Relaxed surfaces of BiTe4 (R-3m)

Miller indices refer to the conventional cell with roughly a = 4.5 Å, c = 28.6 Å. A slab's termination, or an adsorbate's site, needn't be the most stable one. Unless it was free, the lattice is the bulk crystal's, which may come from another functional.

A (01-15) slab (5 Bi and 20 Te atoms), relaxed in r2SCAN+rVV10:
25
Lattice="4.549 0 0 2.2745 11.265 0 0 0 27.4105" pbc="T T F"
Te 4.473 3.948 7.085
Te 2.393 6.304 7.32
Te 2.425 10.696 7.426
Te 2.476 2.065 7.469
Bi 4.686 8.518 7.529
Te 2.415 1.931 10.398
Te 2.454 10.98 10.367
Bi 2.369 6.332 10.452
Te 4.68 8.555 10.451
Te 4.642 4.211 10.596
Te 2.395 10.988 13.479
Te 2.248 6.582 13.637
Bi 4.549 4.376 13.705
Te 2.301 2.171 13.773
Te 4.429 9.03 13.931
Te 4.456 4.542 16.814
Te 4.418 0.197 16.96
Bi 2.18 2.421 16.958
Te 2.134 6.821 17.013
Te 4.37 9.038 17.044
Bi 4.412 0.235 19.881
Te 2.073 6.688 19.942
Te 4.398 9.322 19.985
Te 2.156 2.449 20.09
Te 4.625 4.805 20.325

A (01-18) slab (6 Bi and 24 Te atoms), relaxed in r2SCAN+rVV10 with the first 12 atoms held:
30
Lattice="4.549 0 0 0 13.9339 0 0 0 29.3365" pbc="T T F"
Te 2.274 6.264 11.754
Te 0 8.574 12.406
Te 2.274 10.602 12.735
Te 0 12.912 13.387
Bi 2.274 1.136 13.865
Te 0 3.294 14.342
Te 2.274 5.604 14.994
Te 0 7.632 15.323
Te 2.274 9.941 15.975
Bi 0 12.1 16.453
Te 2.274 0.324 16.931
Te 0 2.633 17.582
Te 0 0.771 7.466
Te 2.274 2.805 7.571
Te 0 4.871 8.086
Bi 2.274 7.046 8.908
Te 0 9.129 9.305
Te 2.274 11.462 9.999
Te 0 13.725 10.115
Te 2.274 1.99 10.903
Bi 0 4.066 11.318
Te 2.274 4.552 18.117
Te 0 7.093 18.658
Bi 2.274 9.363 19.213
Te 0 11.437 19.524
Te 2.274 13.809 20.707
Te 0 1.638 20.927
Te 2.274 4.183 20.998
Bi 0 6.491 21.517
Te 2.274 8.528 22.106

A (0 1 -1 11) slab (6 Bi and 24 Te atoms), relaxed in r2SCAN+rVV10 with the first 12 atoms held:
30
Lattice="4.549 0 0 2.2745 17.1011 0 0 0 26.6016" pbc="T T F"
Te 2.274 9.642 10.937
Te 4.549 2.192 11.447
Te 4.549 11.826 11.93
Bi 2.274 4.253 12.246
Te 2.274 13.781 12.563
Te 4.549 6.314 13.045
Te 4.549 15.966 13.556
Te 2.274 8.498 14.039
Bi 4.549 0.926 14.355
Te 4.549 10.454 14.671
Te 2.274 2.987 15.154
Te 2.274 12.638 15.665
Te 4.549 8.787 7.28
Te 2.274 0.989 7.592
Te 4.549 2.612 7.703
Bi 2.274 10.634 8.147
Te 4.549 13.037 8.761
Te 2.274 5.465 9.277
Te 2.274 15.038 9.343
Bi 4.549 7.371 10.04
Te 4.549 16.931 10.259
Te 4.549 5.349 16.343
Bi 4.549 14.909 16.561
Te 2.274 7.241 17.258
Te 2.274 16.815 17.325
Te 4.549 9.243 17.841
Bi 2.274 11.646 18.455
Te 2.274 2.567 18.899
Te 4.549 4.189 19.01
Te 4.549 13.493 19.322
